Relaxed surfaces of Mg4ZrN4 (P-1)

Miller indices refer to the conventional cell with roughly a = 5.6 Å, b = 5.7 Å, c = 8.5 Å, alpha = 70.5°, beta = 81.1°, gamma = 67.4°. A slab's termination, or an adsorbate's site, needn't be the most stable one. Unless it was free, the lattice is the bulk crystal's, which may come from another functional.

A (10-1) slab (24 Mg, 24 N and 6 Zr atoms), relaxed in r2SCAN:
54
Lattice="5.6388 0 0 -0.6905 9.5671 0 0 0 27.245" pbc="T T F"
Mg 1.806 7.095 7.608
N 1.011 8.904 7.92
N 0.807 5.388 8.042
Mg 1.04 1.2 8.098
Mg 4.515 5.69 8.49
Mg 3.483 0.139 8.647
N 3.56 7.53 8.619
N 2.588 2.126 8.969
Zr 1.826 4.1 9.271
Zr -0.333 8.353 9.363
N 5.334 0.781 9.702
Mg 4.371 2.686 10.117
N 3.5 4.927 10.202
Mg 2.57 7.009 10.489
Mg 1.512 1.675 10.85
N 0.689 3.622 10.91
N 0.49 7.251 10.907
Mg -0.322 5.416 11.232
Mg 4.666 0.392 11.748
N 3.645 2.175 12.06
N 3.032 8.199 12.149
Mg 2.879 4.146 12.173
Mg 0.982 8.417 12.548
N 0.816 0.878 12.762
Mg -0.048 3.124 12.817
N 4.633 5.044 13.209
Zr 3.975 7.037 13.553
Zr 2.485 1.697 13.692
N 1.827 3.69 14.036
Mg 0.87 5.61 14.428
N 0.005 7.856 14.482
Mg 5.478 0.317 14.697
N 3.428 0.535 15.096
Mg 3.581 4.588 15.072
N 2.815 6.559 15.185
Mg 1.794 8.342 15.497
Mg 1.143 3.318 16.013
N 0.331 1.484 16.338
N 0.133 5.112 16.335
Mg 4.948 7.059 16.395
Mg 3.89 1.725 16.756
N 2.96 3.807 17.043
Mg 2.089 6.048 17.128
N 1.126 7.953 17.543
Zr 1.154 0.381 17.882
Zr 4.634 4.635 17.974
N 3.872 6.608 18.276
N 2.9 1.204 18.626
Mg 2.977 8.596 18.598
Mg 1.945 3.044 18.754
Mg -0.219 7.535 19.147
N 0.015 3.346 19.203
N 4.758 9.397 19.325
Mg 4.654 1.639 19.637

A (110) slab (24 Mg, 24 N and 6 Zr atoms), relaxed in r2SCAN with the first 18 atoms held:
54
Lattice="6.2311 0 0 1.3748 8.2718 0 0 0 27.8781" pbc="T T F"
Mg 2.323 3.637 11.965
Mg 5.656 3.763 12.12
N 4.018 2.338 12.367
N 3.924 7.376 12.449
Zr 5.555 0.893 12.562
N 0.848 2.259 12.557
Mg 2.459 1.045 13.047
Mg 7.081 5.86 13.507
N 2.461 4.647 13.997
Zr 3.985 6.013 13.992
N 6.991 7.801 14.105
N 5.522 4.568 14.187
Mg 3.884 3.143 14.435
Mg 0.986 3.269 14.589
N 2.563 1.502 15.107
Mg 0.92 0 15.479
Mg 4.168 0.015 15.541
N 3.899 6.785 15.913
Mg 5.559 2.055 7.847
Mg 2.439 2.19 7.992
N 0.955 0.855 8.097
Zr 3.88 7.567 8.11
N 3.949 0.878 8.168
Mg 6.986 7.783 8.698
N 2.445 6.293 9.043
N 5.391 6.306 8.99
Mg 3.95 4.721 9.224
N 5.545 3.294 9.519
Zr 7.034 4.857 9.528
N 2.401 3.269 9.751
Mg 0.774 1.822 10.154
Mg 4.078 1.947 10.196
N 5.648 0.151 10.695
Mg 5.502 6.952 11.047
Mg 2.3 6.95 11.09
N 6.979 5.369 11.476
Mg 5.486 5.041 16.388
Mg 2.585 5.155 16.564
N 0.949 3.68 16.734
N 4.005 3.597 16.823
N 5.726 0.421 16.932
Zr 2.471 2.287 17.036
Mg 5.603 2.4 17.421
Mg 4 7.268 18.173
N 5.615 5.99 18.305
Zr 7.167 7.318 18.546
N 2.464 5.812 18.577
N 2.498 1.143 18.824
Mg 0.763 4.485 18.788
Mg 4.213 4.556 18.879
N 5.619 3.034 19.437
Mg 0.782 1.54 19.922
Mg 4.235 1.507 19.879
N 5.63 0.138 20.217

A (111) slab (24 Mg, 24 N and 6 Zr atoms), relaxed in r2SCAN:
54
Lattice="6.2311 0 0 -1.7794 8.2111 0 0 0 28.5549" pbc="T T F"
Mg 2.153 2.671 7.567
N 3.553 3.957 8.033
Mg -1.137 5.355 8.578
Mg 2.265 5.469 8.774
N 1.083 1.86 8.949
N 0.576 6.673 8.952
N 3.715 6.886 9.067
Mg 2.128 8.094 9.219
Zr -0.91 8.069 9.481
Zr 3.708 3.245 10.007
Mg 0.656 3.13 10.51
N 3.914 1.291 10.614
N 5.271 4.426 10.673
N 2.223 4.558 10.773
Mg 0.514 5.896 11.102
Mg 3.872 5.955 11.208
N -0.934 7.691 11.548
Mg 5.416 0.924 12.022
Mg 2.407 0.919 12.053
N 0.738 2.401 12.5
Mg 2.106 4.13 12.866
Mg -0.81 4.152 13.036
N 0.67 5.62 13.338
N 3.76 5.496 13.388
N 3.933 0.557 13.467
Mg -0.914 6.944 13.532
Zr 2.216 6.791 14.024
Zr 0.688 2.015 14.531
Mg 3.818 1.861 15.023
N 0.75 0.038 15.088
N 2.234 3.185 15.217
N 5.376 3.31 15.167
Mg 3.714 4.653 15.519
Mg 0.798 4.676 15.689
N 2.166 6.405 16.055
Mg 0.498 7.886 16.502
Mg 3.719 7.882 16.533
N 3.838 1.114 17.006
Mg 5.263 2.851 17.347
Mg 2.39 2.909 17.453
N 0.681 4.248 17.782
N 3.865 4.38 17.882
N -1.01 7.515 17.941
Mg 2.248 5.676 18.045
Zr -0.804 5.56 18.548
Zr 3.814 0.736 19.074
Mg 0.776 0.712 19.336
N 5.42 1.92 19.488
N 2.328 2.133 19.603
N 1.821 6.946 19.606
Mg 0.639 3.337 19.781
Mg 4.042 3.451 19.977
N -0.649 4.849 20.522
Mg 0.751 6.135 20.988

A (010) slab (24 Mg, 24 N and 6 Zr atoms), relaxed in r2SCAN:
54
Lattice="5.596 0 0 -1.2856 8.2861 0 0 0 29.3595" pbc="T T F"
Mg 1.398 8.012 7.761
N 4.307 3.147 8.131
Mg 5.325 1.468 8.228
N 0.602 6.299 8.253
Mg 2.414 2.984 8.674
N 3.107 8.087 8.861
N 1.582 1.109 9.079
Zr -0.262 4.666 9.057
Mg -0.65 7.425 9.536
Mg 2.306 6.13 9.627
N 1.409 4.039 10.19
Zr 3.258 0.672 10.373
N 4.244 5.636 10.606
Mg 0.545 2.282 11.107
N 1.571 7.23 11.341
Mg 3.19 3.934 11.354
N 4.121 2.134 11.502
Mg 0.582 5.471 11.883
Mg 3.333 6.484 12.44
N 1.019 1.508 12.989
N 2.397 4.709 13.096
Mg 0.727 8.018 13.053
Mg 4.556 1.411 13.416
N -0.355 6.305 13.69
Zr 1.911 3.006 14.11
N 2.44 7.809 14.282
Mg 4.526 4.49 14.667
Mg 1.583 5.82 14.693
N 3.668 2.502 15.078
Zr 4.197 7.305 15.25
N 0.867 4.006 15.669
Mg 2.838 0.613 15.944
Mg -0.215 2.293 16.306
N 3.711 5.602 16.264
N 0.778 0.516 16.37
Mg 2.775 3.826 16.92
Mg -0.07 4.839 17.476
N 1.987 8.176 17.857
N 4.537 3.08 18.019
Mg 2.918 6.376 18.006
Mg -0.033 8.028 18.252
N 1.865 4.675 18.753
Zr 4.135 1.353 18.987
N -0.897 6.272 19.17
Mg 3.802 4.181 19.732
Mg 1.162 2.886 19.824
N 0.215 0.915 20.281
Zr 0.774 5.645 20.303
N 3.002 2.224 20.498
Mg 3.694 7.327 20.685
Mg 2.069 0.557 21.132
N -0.09 4.011 21.106
N 1.802 7.164 21.229
Mg 4.71 2.299 21.599
